Relaxed surfaces of Zn2InBO5 (Pbam)

Miller indices refer to the conventional cell with roughly a = 9.6 Å, b = 12.4 Å, c = 3.1 Å. A slab's termination, or an adsorbate's site, needn't be the most stable one. Unless it was free, the lattice is the bulk crystal's, which may come from another functional.

A (201) slab (16 B, 16 In, 80 O and 32 Zn atoms), relaxed in r2SCAN with the first 70 atoms held:
144
Lattice="11.4956 0 0 0 12.4471 0 0 0 24.9588" pbc="T T F"
O 2.354 1.718 10.518
O 8.101 4.505 10.518
O 11.07 1.024 10.582
O 5.322 5.199 10.582
O 2.504 6.735 10.619
O 11.162 8.014 10.643
O 2.506 9.101 10.62
O 8.254 9.569 10.62
O 5.414 10.657 10.643
O 8.252 11.936 10.619
B 3.102 7.92 11.018
B 8.85 10.75 11.018
In 8.961 1.493 11.092
In 3.213 4.731 11.092
Zn 6.131 8.929 11.121
Zn 0.383 9.742 11.121
Zn 6.176 0 11.152
Zn 0.474 2.705 11.183
Zn 6.222 3.518 11.183
Zn 0.429 6.224 11.152
In 9.14 7.716 11.212
In 3.392 10.955 11.212
B 3.503 1.697 11.286
B 9.251 4.527 11.286
O 4.101 0.512 11.685
O 6.939 1.79 11.661
O 4.099 2.878 11.684
O 9.846 3.346 11.684
O 1.191 4.433 11.661
O 9.849 5.712 11.685
O 7.031 7.248 11.723
O 1.283 11.423 11.723
O 4.251 7.942 11.786
O 9.999 10.729 11.786
Zn 11.038 0 12.479
Zn 5.29 6.224 12.479
O 9.297 1.024 13.236
O 0.581 1.718 13.173
O 6.328 4.505 13.173
O 3.549 5.199 13.236
O 0.731 6.735 13.273
O 9.388 8.014 13.297
O 0.733 9.101 13.275
O 6.481 9.569 13.275
O 3.641 10.657 13.297
O 6.479 11.936 13.273
In 7.188 1.493 13.747
In 1.44 4.731 13.747
B 1.329 7.92 13.673
B 7.077 10.75 13.673
Zn 4.403 0 13.807
Zn 10.197 2.705 13.837
Zn 4.449 3.518 13.837
Zn 10.151 6.224 13.807
Zn 4.358 8.929 13.776
Zn 10.105 9.742 13.776
B 1.73 1.697 13.94
B 7.478 4.527 13.94
In 7.367 7.716 13.866
In 1.619 10.955 13.866
O 2.328 0.512 14.34
O 5.166 1.79 14.316
O 2.326 2.878 14.338
O 8.073 3.346 14.338
O 10.914 4.433 14.316
O 8.076 5.712 14.34
O 5.258 7.248 14.377
O 2.478 7.942 14.441
O 8.226 10.729 14.441
O 11.005 11.423 14.377
Zn 2.872 0.263 7.841
O 4.043 1.729 7.85
O 10.073 3.868 7.883
O 1.36 7.901 7.913
O 7.235 10.704 7.873
O 1.212 1.132 7.988
O 7.006 5.062 7.983
O 4.309 6.702 8.036
O 4.271 9.057 7.955
O 10.094 9.61 8.01
O 10.102 11.998 8.086
B 4.924 7.894 8.335
In 10.699 1.641 8.39
B 10.713 10.789 8.365
Zn 8.174 3.673 8.543
In 5.065 4.735 8.475
Zn 2.354 6.384 8.49
In 10.894 7.694 8.537
Zn 8.116 9.147 8.527
Zn 2.271 9.454 8.531
In 5.31 10.781 8.543
Zn 8.103 12.286 8.523
B 5.198 1.643 8.629
Zn 2.246 2.736 8.678
B 11.098 4.356 8.655
O 5.775 0.425 8.948
O 8.646 1.745 8.917
O 2.988 4.505 8.868
O 11.455 5.648 8.942
O 3.144 11.231 8.937
O 5.732 2.798 9.107
O 8.84 7.39 9.061
O 6.1 7.995 9.058
O 0.418 10.721 9.08
O 0.37 3.33 9.215
Zn 7.208 6.29 9.528
Zn 1.095 12.426 9.897
Zn 3.737 6.202 15.062
Zn 9.12 0.067 15.431
O 4.463 9.554 15.744
O 7.488 1.167 15.897
O 10.228 1.771 15.901
O 4.414 4.498 15.879
O 10.595 9.022 15.852
O 1.688 5.008 16.022
O 10.553 6.649 16.011
O 7.682 7.969 16.042
O 4.872 11.871 16.017
O 1.844 10.729 16.091
B 11.13 7.866 16.33
Zn 2.587 8.96 16.28
B 5.229 10.58 16.304
In 5.434 1.47 16.422
Zn 8.212 2.923 16.432
Zn 2.561 3.23 16.428
In 11.017 4.558 16.416
Zn 8.225 6.062 16.436
Zn 8.154 9.897 16.416
Zn 2.478 0.161 16.469
In 11.263 10.959 16.484
B 11.403 1.67 16.624
B 5.615 4.565 16.593
In 5.629 7.864 16.569
O 0.523 0.479 16.923
O 6.233 3.386 16.949
O 6.225 5.775 16.873
O 3.472 1.678 17.045
O 0.561 2.834 17.004
O 3.62 7.355 16.971
O 9.321 11.285 16.975
O 9.092 4.48 17.086
Zn 1.961 6.487 17.118
O 0.789 7.952 17.109
O 6.255 10.092 17.076

A (311) slab (20 B, 20 In, 100 O and 40 Zn atoms), relaxed in r2SCAN:
180
Lattice="12.85 0 0 -2.3793 13.3208 0 0 0 26.5282" pbc="T T F"
O 4.923 0.396 7.323
O 9.475 5.033 7.866
O -0.241 8.397 7.986
O 0.667 12.224 8.133
In 9.697 7.105 8.18
B 1.948 12.818 8.158
O 8.629 1.82 8.345
In 6.801 0.555 8.41
Zn 8.104 3.784 8.394
O 9.476 9.156 8.407
Zn 0.361 10.218 8.357
O 5.379 12.021 8.357
O 10.958 2.237 8.691
O 6.232 3.337 8.656
B -0.186 7.287 8.74
O 4.599 8.865 8.82
B 9.83 1.454 8.945
Zn 11.061 4.317 8.86
Zn 3.975 10.823 8.94
Zn 4.701 4.422 8.977
O 11.519 6.5 9.001
O 2.13 9.822 9.029
O 3.504 5.909 9.088
In 2.787 7.857 9.06
Zn 10.12 11.025 9.131
O 2.786 12.476 9.226
O 0.971 6.8 9.347
O -2.237 12.952 9.376
In 0.067 1.747 9.478
O 3.154 3.255 9.451
Zn 6.808 11.648 9.531
O 0.13 3.875 9.584
Zn 1.868 4.834 9.607
B 5.685 8.636 9.628
O 6.687 9.553 9.566
O 9.913 0.399 9.84
O -1.04 10.392 9.932
Zn -0.301 12.651 9.923
O 8.762 6.875 10.094
B 3.175 2.155 10.247
O 2.04 1.355 10.339
In 8.54 8.991 10.322
O 5.769 7.573 10.52
O 8.604 11.233 10.459
O 6.931 0.873 10.592
O 8.111 3.974 10.57
Zn 7.174 5.952 10.692
In 6.253 2.849 10.795
O 10.416 4.295 10.877
B -1.097 9.378 10.887
O 4.297 1.817 11.006
O 5.487 4.911 10.985
Zn 10.514 6.526 11.057
In 1.851 10.15 11.145
O 3.807 10.994 11.098
Zn 9.241 13.132 11.071
Zn 2.863 13.151 11.069
B 9.269 3.592 11.211
Zn 4.085 6.444 11.165
O 10.582 8.727 11.223
O 2.717 8.069 11.273
O 1.043 12.117 11.272
O 0.065 9.013 11.53
Zn 8.601 0.521 11.566
O 12.273 1.789 11.568
O 6.006 11.6 11.574
In -0.458 3.967 11.725
O 2.388 5.239 11.656
Zn 1.062 7.045 11.68
B 4.927 10.771 11.835
O -0.595 6.077 11.928
O 9.245 2.554 12.108
O -2.046 12.583 12.327
O 7.94 9.006 12.361
B 2.425 4.235 12.604
In 7.802 11.125 12.579
O 10.208 0.007 12.723
Zn 1.005 1.23 12.668
O 7.325 6.086 12.746
Zn 6.272 8.073 12.697
O 1.304 3.466 12.823
O 5.002 9.777 12.787
O 6.179 2.918 12.959
O 9.634 6.452 13.025
O 4.658 6.981 13.147
In 5.555 4.934 13.186
B -2.006 11.526 13.172
O 2.941 13.256 13.173
Zn 4.442 1.954 13.264
Zn 10.867 1.954 13.264
Zn 3.253 8.614 13.264
Zn 9.678 8.614 13.264
In 0.95 12.294 13.343
O 3.565 3.972 13.355
B 8.511 5.702 13.356
O 1.847 10.247 13.381
O 9.721 10.776 13.503
O 2.705 0.989 13.569
O 7.581 0.442 13.705
O 1.503 7.451 13.741
O 11.526 3.9 13.805
Zn 0.233 9.155 13.832
O -0.82 11.142 13.782
Zn 7.88 2.677 13.86
In 11.553 6.103 13.95
B 4.08 12.993 13.924
O 8.551 4.645 14.201
O -1.435 8.222 14.167
O 12.489 1.353 14.42
O 7.1 11.151 14.6
B 1.578 6.458 14.693
Zn 5.444 10.183 14.849
In 6.963 13.261 14.803
O 4.117 11.989 14.872
O 9.462 2.119 14.96
Zn 0.284 3.386 14.963
O 0.499 5.628 14.954
O 6.44 8.215 14.999
B 12.466 0.316 15.317
O 5.462 5.111 15.256
O 8.774 8.501 15.305
O 3.788 9.159 15.256
O 2.698 6.234 15.43
In 4.654 7.078 15.383
Zn 2.42 10.784 15.363
O 4.588 2.091 15.522
Zn 3.642 4.077 15.459
Zn 10.114 4.097 15.457
Zn 8.841 10.702 15.472
O 1.018 12.317 15.543
B 7.602 7.85 15.642
In 2.632 1.058 15.733
O 8.939 12.933 15.651
Zn -0.669 11.276 15.836
O 1.953 3.034 15.936
O 0.737 9.655 16.008
O -1.606 13.254 15.958
O 10.751 5.995 16.069
O 6.845 2.552 16.189
In 10.815 8.237 16.206
B 5.71 1.752 16.281
O 10.594 10.353 16.434
Zn 6.806 4.577 16.605
O 7.546 6.836 16.596
O 11.822 3.508 16.688
O 8.754 0.032 16.944
B 0.82 8.592 16.9
Zn 4.638 12.394 16.921
Zn -0.303 5.58 16.997
O -0.182 7.675 16.962
O 5.73 0.652 17.077
In 8.818 2.161 17.051
O 8.742 4.276 17.152
O 5.535 10.428 17.181
O 3.72 4.752 17.303
Zn 9.235 6.203 17.397
O 3.001 11.319 17.44
O 4.375 7.406 17.499
In 3.718 9.371 17.469
O 7.837 10.728 17.527
B 11.904 2.453 17.583
Zn 2.531 6.405 17.588
Zn 1.805 12.806 17.551
O 1.906 8.363 17.708
Zn 8.294 12.911 17.669
O 10.776 1.67 17.837
B 6.692 9.941 17.788
O 2.652 0.57 17.873
Zn 0.781 0.123 18.134
In 2.083 3.352 18.118
O 9.879 8.072 18.121
O 0.256 2.087 18.183
O 1.126 5.207 18.171
Zn 6.144 7.01 18.172
In 9.658 10.123 18.348
B 4.557 4.41 18.37
O 5.838 5.004 18.395
O 6.746 8.831 18.542
O 9.88 12.195 18.662
O 3.962 3.511 19.205

A (010) slab (8 B, 8 In, 40 O and 16 Zn atoms), relaxed in r2SCAN:
72
Lattice="6.3847 0 0 0 9.5595 0 0 0 26.7871" pbc="T T F"
Zn 1.572 9.371 7.617
O 4.713 6.671 7.694
O 1.263 6.769 7.662
Zn 6.184 5.526 7.77
O 3.034 1.076 7.974
O 0.131 1.102 8.063
In 4.769 2.301 8.468
In 1.627 2.573 8.685
O 6.327 3.851 8.688
O 3.304 3.732 8.882
B 1.544 7.045 8.951
B 4.741 7.119 8.956
O 1.676 8.404 9.283
O 4.76 8.442 9.339
Zn 3.245 0.023 10
Zn 6.331 0.01 9.971
O 1.597 6.137 10.003
O 4.848 6.17 10.038
O 4.816 1.46 10.435
O 1.605 1.43 10.491
Zn 3.299 4.772 10.533
Zn 0.005 4.684 10.679
B 4.827 2.196 11.633
O 1.565 3.554 11.575
O 4.862 3.571 11.592
B 1.603 2.175 11.669
O 0.057 8.634 11.686
O 3.2 8.637 11.722
In 1.632 7.241 11.934
In 4.82 7.284 11.879
O 3.224 5.773 12.327
O 0.033 5.8 12.397
O 4.81 1.487 12.804
O 1.636 1.497 12.858
Zn 3.23 0.011 13.401
Zn 1.629 4.744 13.375
Zn 4.821 4.815 13.412
Zn 0.038 9.549 13.386
O 4.828 8.063 13.929
O 1.618 8.072 13.983
O 3.225 3.759 14.39
O 0.032 3.786 14.46
In 1.628 2.275 14.908
In 4.824 2.319 14.853
O 0.008 0.922 15.065
O 3.249 0.925 15.101
B 4.796 7.385 15.118
O 1.67 5.989 15.195
O 4.758 6.006 15.212
B 1.634 7.364 15.154
Zn 3.198 4.875 16.108
Zn 0.106 4.788 16.254
O 4.797 8.13 16.296
O 1.624 8.1 16.352
O 1.656 3.389 16.749
O 4.789 3.423 16.784
Zn 0.053 9.537 16.787
Zn 3.138 9.549 16.816
O 1.568 1.117 17.448
O 4.868 1.156 17.504
B 1.549 2.441 17.831
B 4.736 2.515 17.837
O 0.112 5.828 17.905
O 3.134 5.709 18.1
In 4.82 6.986 18.102
In 1.577 7.259 18.319
O 3.323 8.457 18.724
O 6.226 8.483 18.813
Zn 2.992 4.033 19.017
O 4.455 2.791 19.125
O 1.521 2.888 19.093
Zn 4.765 0.188 19.17

A (001) slab (16 B, 16 In, 80 O and 32 Zn atoms), relaxed in r2SCAN with the first 58 atoms held:
144
Lattice="9.5595 0 0 0 12.4471 0 0 0 27.1094" pbc="T T F"
Zn 4.78 0 11.959
O 8.13 0.512 11.959
In 2.282 1.493 11.959
O 6.029 1.718 11.959
B 7.41 1.697 11.959
O 8.127 2.878 11.959
O 3.347 3.346 11.959
O 1.249 4.505 11.959
B 2.631 4.527 11.959
In 7.062 4.731 11.959
O 3.35 5.712 11.959
Zn 0 6.224 11.959
O 6.209 6.735 11.959
In 2.497 7.716 11.959
B 6.929 7.92 11.959
O 8.311 7.942 11.959
O 6.212 9.101 11.959
O 1.433 9.569 11.959
O 3.531 10.729 11.959
B 2.149 10.75 11.959
In 7.277 10.955 11.959
O 1.429 11.936 11.959
Zn 0 0 13.555
O 3.753 1.024 13.555
O 0.917 1.79 13.555
Zn 4.835 2.705 13.555
Zn 0.055 3.518 13.555
O 5.697 4.433 13.555
O 8.532 5.199 13.555
Zn 4.78 6.224 13.555
O 1.027 7.248 13.555
O 3.863 8.014 13.555
Zn 9.504 8.929 13.555
Zn 4.725 9.742 13.555
O 8.642 10.657 13.555
O 5.807 11.423 13.555
Zn 4.78 0 15.151
O 8.13 0.512 15.151
In 2.282 1.493 15.151
O 6.029 1.718 15.151
B 7.41 1.697 15.151
O 8.127 2.878 15.151
O 3.347 3.346 15.151
O 1.249 4.505 15.151
B 2.631 4.527 15.151
In 7.062 4.731 15.151
O 3.35 5.712 15.151
Zn 0 6.224 15.151
O 6.209 6.735 15.151
In 2.497 7.716 15.151
B 6.929 7.92 15.151
O 8.311 7.942 15.151
O 6.212 9.101 15.151
O 1.433 9.569 15.151
O 3.531 10.729 15.151
B 2.149 10.75 15.151
In 7.277 10.955 15.151
O 1.429 11.936 15.151
O 0.795 1.692 7.08
O 8.359 4.871 7.071
O 1.201 7.576 7.071
O 8.764 10.755 7.08
Zn 0 0 7.307
Zn 9.415 3.299 7.389
Zn 0.145 9.148 7.389
Zn 0 6.224 7.455
O 1.219 4.51 8.379
O 8.34 7.937 8.379
B 2.577 4.532 8.608
B 6.982 7.915 8.608
O 8.003 0.424 8.693
O 5.863 1.538 8.749
In 2.142 1.633 8.7
B 7.227 1.589 8.735
O 3.29 3.338 8.718
O 6.27 9.109 8.718
In 7.418 10.814 8.7
B 2.333 10.858 8.735
O 3.697 10.909 8.749
O 1.557 12.023 8.693
O 7.906 2.783 8.766
In 7.218 4.87 8.804
O 3.28 5.695 8.789
O 6.279 6.752 8.789
In 2.341 7.578 8.804
O 1.653 9.664 8.766
Zn 4.78 0 9.149
Zn 4.741 2.811 10.158
Zn 4.78 6.224 10.172
Zn 4.819 9.636 10.158
O 3.665 1.102 10.346
O 5.73 4.447 10.257
O 3.83 8 10.257
O 5.895 11.345 10.346
Zn 0 0 10.44
O 0.851 1.811 10.353
O 8.709 10.636 10.353
Zn 0.018 3.532 10.51
O 8.535 5.145 10.465
O 1.025 7.302 10.465
Zn 9.542 8.915 10.51
O 3.755 1.078 16.644
Zn 4.797 2.691 16.6
Zn 4.762 9.756 16.6
O 5.805 11.369 16.644
Zn 4.78 6.224 16.67
O 5.63 4.413 16.757
O 8.445 5.121 16.763
O 1.115 7.326 16.763
O 3.929 8.034 16.757
Zn 0 0 16.938
O 0.95 1.776 16.853
O 8.609 10.671 16.853
Zn 9.52 3.413 16.952
Zn 0.039 9.034 16.952
Zn 0 6.224 17.961
O 8.06 0.528 18.32
In 2.439 1.354 18.305
O 3.126 3.44 18.343
O 6.433 9.007 18.343
In 7.121 11.093 18.305
O 1.5 11.919 18.32
O 8.069 2.886 18.392
B 2.447 4.634 18.374
In 6.921 4.591 18.409
O 1.083 4.686 18.36
O 3.223 5.8 18.417
O 6.337 6.647 18.417
B 7.112 7.813 18.374
O 8.476 7.762 18.36
In 2.638 7.856 18.409
O 1.49 9.561 18.392
B 7.357 1.691 18.501
B 2.203 10.756 18.501
O 5.999 1.713 18.731
O 3.561 10.734 18.731
Zn 4.78 0 19.655
Zn 4.635 2.925 19.721
Zn 4.925 9.523 19.721
Zn 4.78 6.224 19.802
O 3.579 1.352 20.039
O 5.575 4.531 20.03
O 3.984 7.916 20.03
O 5.98 11.095 20.039

A (111) slab (16 B, 16 In, 80 O and 32 Zn atoms), relaxed in r2SCAN:
144
Lattice="10.0785 0 0 1.0112 12.8101 0 0 0 26.808" pbc="T T F"
O 1.095 9.305 6.465
In 1.862 7.71 7.413
B 1.508 10.196 7.442
O 10.838 11.33 7.678
O 3.565 12.706 7.82
O 10.246 6.691 7.968
O 5.557 5.66 8.201
O 2.574 9.787 8.247
O 8.236 9.779 8.194
Zn 8.964 8.059 8.284
Zn 3.327 1.494 8.464
B 6.176 6.789 8.515
In 0.639 0.183 8.557
O 5.538 8.032 8.575
O 4.207 3.073 8.783
Zn 3.909 4.983 8.875
O 2.815 6.72 8.925
O 7.546 6.751 8.878
O 9.503 3.444 8.994
Zn 9.196 11.264 8.955
O 1.351 2.044 9.121
Zn 3.846 11.312 9.168
B 0.754 3.277 9.294
Zn 8.168 4.926 9.261
In 6.543 9.701 9.347
O 8.875 0.289 9.603
Zn 3.814 8.231 9.677
O 1.565 4.266 9.818
O 4.213 0.079 9.963
Zn 8.244 2.093 9.988
In 0.835 6.221 9.984
O 7.265 11.608 10.075
O 7.068 3.627 10.183
O 9.995 8.17 10.257
O 4.607 9.928 10.347
B 6.561 12.796 10.252
O 2.48 12.124 10.503
In 5.152 2.938 10.64
O 6.233 1.078 10.741
B 10.674 9.262 10.748
O 9.975 10.47 10.774
O 4.384 4.994 11.013
O 9.048 5.606 11.034
Zn 8.099 7.294 11.229
O 7.232 8.999 11.231
O 1.883 9.133 11.197
Zn 2.62 0.734 11.3
B 5.076 6.098 11.477
O 4.399 7.324 11.473
In 10.676 12.392 11.53
O 3.386 2.434 11.763
Zn 2.491 4.238 11.801
O 6.367 6.066 11.935
Zn 8.071 10.683 11.921
O 8.799 2.417 11.992
Zn 7.452 4.252 12.043
O 1.642 6.07 11.971
Zn 2.916 10.656 12.02
In 5.402 9.037 12.306
O 0.71 1.179 12.387
B 10.11 2.387 12.413
Zn 2.495 7.672 12.625
Zn 7.043 1.263 12.747
O 8.909 12.332 12.667
O 4.163 12.161 12.762
O 6.032 2.959 12.903
O 0.713 3.499 12.854
In 9.959 5.479 13.039
O 6.204 10.901 13.056
B 5.489 12.083 13.139
O 8.966 7.41 13.195
O 3.544 9.22 13.417
O 1.479 11.39 13.391
O 5.124 0.39 13.613
B 9.613 8.527 13.669
In 4.131 2.321 13.769
O 8.897 9.709 13.752
O 8.058 4.841 13.905
O 3.299 4.301 13.954
O 0.86 8.449 14.046
Zn 7.047 6.537 14.061
O 6.192 8.278 14.141
Zn 1.517 0.128 14.183
B 3.979 5.413 14.395
O 3.302 6.621 14.421
In 9.699 11.573 14.502
O 2.369 1.73 14.837
Zn 6.637 3.548 14.765
O 5.291 5.383 14.816
Zn 2.107 9.954 14.788
O 7.723 1.734 14.873
Zn 7.03 9.927 14.887
Zn 1.52 3.562 15.007
O 0.625 5.366 15.045
O 9.691 0.476 15.335
B 9.014 1.702 15.331
In 4.425 8.218 15.278
Zn 1.391 7.066 15.508
Zn 5.99 0.506 15.579
O 3.139 11.477 15.611
O 7.869 11.611 15.577
O 5.042 2.194 15.774
O 9.706 2.806 15.795
O 5.126 10.14 16.034
O 7.856 6.722 16.067
B 4.427 11.348 16.06
In 8.937 4.862 16.168
O 2.542 8.486 16.305
O 10.494 10.682 16.461
O 7.022 4.173 16.625
B 8.54 7.814 16.556
O 5.106 12.44 16.551
O 7.836 9.002 16.733
In 3.177 1.579 16.824
Zn 5.846 5.707 16.82
O 9.877 7.721 16.845
O 2.447 3.534 16.99
Zn 1.209 12.379 17.131
O 5.214 7.511 17.205
Zn 5.922 2.874 17.547
B 3.257 4.523 17.514
In 8.558 10.909 17.461
Zn 1.176 9.298 17.64
O 2.66 5.756 17.687
O 4.587 4.356 17.814
O 6.544 1.049 17.93
O 1.196 1.08 17.883
Zn 10.181 2.817 17.933
Zn 5.905 9.346 17.853
O 9.883 4.727 18.025
O 9.563 12.579 18.233
B 7.914 1.011 18.293
Zn 0.685 6.306 18.343
In 3.373 7.617 18.251
Zn 6.137 12.552 18.524
O 8.533 2.14 18.607
O 2.449 10.823 18.561
O 6.865 10.831 18.614
O 3.843 1.109 18.84
O 1.457 7.904 18.988
O 4.263 9.28 19.13
In 2.149 0.09 19.395
B 3.515 10.415 19.366
O 3.928 11.305 20.343

A (221) slab (20 B, 20 In, 100 O and 40 Zn atoms), relaxed in r2SCAN with the first 64 atoms held:
180
Lattice="11.4956 0 0 3.5461 13.5322 0 0 0 27.129" pbc="T T F"
Zn 7.995 12.59 11.31
O 3.549 0.84 11.417
O 5.872 11.804 11.52
B 8.85 6.816 11.555
In 1.44 0.209 11.703
O 8.252 8.063 11.652
O 11.619 12.235 11.704
In 3.392 6.928 11.813
B 11.024 13.477 11.801
O 0.731 2.238 12.054
O 14.46 13.244 12.11
O 11.07 9.49 12.221
Zn 10.151 1.558 12.344
O 9.999 6.495 12.252
Zn 6.176 8.324 12.344
O 13.849 10.154 12.435
O 12.778 7.158 12.466
O 8.076 0.878 12.634
O 9.388 3.405 12.577
B 1.329 3.171 12.886
In 8.961 9.721 12.874
In 7.367 2.908 12.984
O 12.229 4.414 12.984
O 4.101 8.586 13.035
B 3.503 9.833 13.132
O 6.481 4.844 13.167
O 5.258 2.277 13.27
Zn 4.358 4.059 13.377
Zn 11.97 10.801 13.433
O 6.939 9.771 13.515
O 8.101 12.717 13.528
Zn 3.517 1.037 13.565
O 2.478 2.89 13.601
O 3.641 5.836 13.614
Zn 11.038 7.804 13.565
Zn 10.105 4.806 13.696
Zn 6.222 11.548 13.752
O 5.322 13.33 13.859
B 7.077 5.774 13.997
O 4.099 10.763 13.962
O 6.479 7.021 14.094
O 9.846 11.193 14.145
In 14.709 12.699 14.145
B 9.251 12.436 14.243
In 1.619 5.886 14.255
O 10.453 1.196 14.496
O 12.687 12.202 14.552
O 8.226 5.453 14.694
O 9.297 8.449 14.663
Zn 8.378 0.517 14.785
Zn 4.403 7.283 14.785
O 11.005 6.117 14.908
O 12.076 9.112 14.877
O 7.615 2.363 15.019
O 9.849 13.369 15.075
B 11.052 2.13 15.328
In 7.188 8.679 15.316
In 5.594 1.866 15.426
O 10.456 3.372 15.425
O 2.328 7.544 15.477
O 4.708 3.803 15.609
B 13.225 8.791 15.574
O 3.484 1.235 15.712
Zn 2.585 3.017 15.819
O 12.536 5.132 7.237
O 5.579 3.962 7.393
O 7.542 11.124 7.376
O 2.998 11.293 7.635
O 6.046 12.991 7.815
O 4.263 6.008 7.897
Zn 9.154 10.502 7.926
B 5.335 5.098 8.026
In 10.762 5.074 8.054
In 12.602 11.808 8.101
B 7.171 12.224 8.076
Zn 2.471 5.539 8.269
O 9.962 7.019 8.291
O 8.815 4.471 8.371
O 10.584 11.882 8.422
Zn 6.743 2.946 8.52
Zn 4.222 12.672 8.537
O 7.968 1.337 8.723
Zn 8.047 6.354 8.676
O 7.139 8.109 8.673
Zn 6.285 0.132 9.032
O 6.219 5.556 9.018
O 10.149 9.265 8.991
Zn 3.114 9.876 9.022
O 5.186 1.746 9.101
B 10.614 7.934 9.062
O 7.945 12.708 9.142
In 3.193 1.151 9.175
In 5.216 7.559 9.243
O 13.293 13.346 9.263
B 9.157 1.063 9.363
O 1.114 0.81 9.637
O 2.529 3.202 9.649
O 3.253 8.177 9.805
O 11.631 7.614 9.911
O 12.792 10.507 9.873
Zn 7.702 9.302 10.021
Zn 12.036 2.685 10.052
O 11.155 4.428 10.082
O 4.13 11.256 10.062
O 9.829 1.956 10.175
B 3.128 4.158 10.446
O 2.55 5.435 10.418
In 10.724 10.765 10.438
In 9.06 3.914 10.456
O 5.796 9.605 10.611
B 5.276 10.86 10.731
O 6.989 3.292 10.841
O 8.257 5.888 10.759
Zn 6.155 5.095 11.017
O 8.689 10.745 11.003
O 6.315 0.168 11.123
Zn 5.223 2.094 11.107
Zn 12.744 8.779 11.139
Zn 13.688 11.864 11.061
O 4.253 3.943 11.202
Zn 11.838 5.903 11.155
O 5.402 6.879 11.261
Zn 10.247 9.761 15.835
O 5.2 8.776 15.945
Zn 1.83 0.02 15.985
O 0.704 1.854 16.011
Zn 8.389 3.831 15.958
Zn 9.441 6.76 15.976
O 6.385 11.684 15.962
O 1.882 4.803 16.067
Zn 4.38 10.485 16.131
O 3.579 12.274 16.257
B 5.335 4.752 16.39
O 4.936 6.056 16.427
O 13.815 9.747 16.381
O 8.085 10.144 16.629
B 7.463 11.397 16.742
In 12.972 11.685 16.657
In 11.439 4.737 16.802
O 8.635 0.086 16.988
O 10.852 11.172 17.013
O 6.479 4.31 17.06
Zn 10.112 12.974 17.069
O 9.289 5.035 17.251
O 7.447 7.4 17.367
O 10.221 8.04 17.392
O 5.87 1.193 17.465
Zn 2.569 6.076 17.741
O 8.011 12.282 17.687
O 12.032 6.469 17.836
In 5.284 7.739 17.797
O 2.642 2.804 17.942
B 9.267 0.87 17.963
In 3.803 0.95 17.969
B 11.423 7.664 18.038
O 1.819 0.244 18.052
Zn 0.747 1.895 18.134
Zn 7.525 5.635 18.117
Zn 8.391 8.866 18.269
Zn 3.839 12.57 18.349
O 10.526 0.586 18.423
O 8.546 1.963 18.39
O 3.392 7.708 18.469
Zn 2.533 9.374 18.526
O 4.309 10.661 18.481
Zn 6.441 2.877 18.617
O 11.393 3.552 18.601
B 3.611 3.525 18.681
O 3.668 4.846 18.726
O 13.088 11.12 18.774
O 12.029 8.563 18.873
O 6.26 9.308 18.894
In 11.17 10.417 18.97
In 9.464 3.685 19.062
B 5.527 10.47 19.13
O 4.574 2.643 19.224
O 7.616 4.329 19.542
Zn 7.826 11.255 19.517
O 9.258 10.091 19.57
O 6.053 11.471 19.888
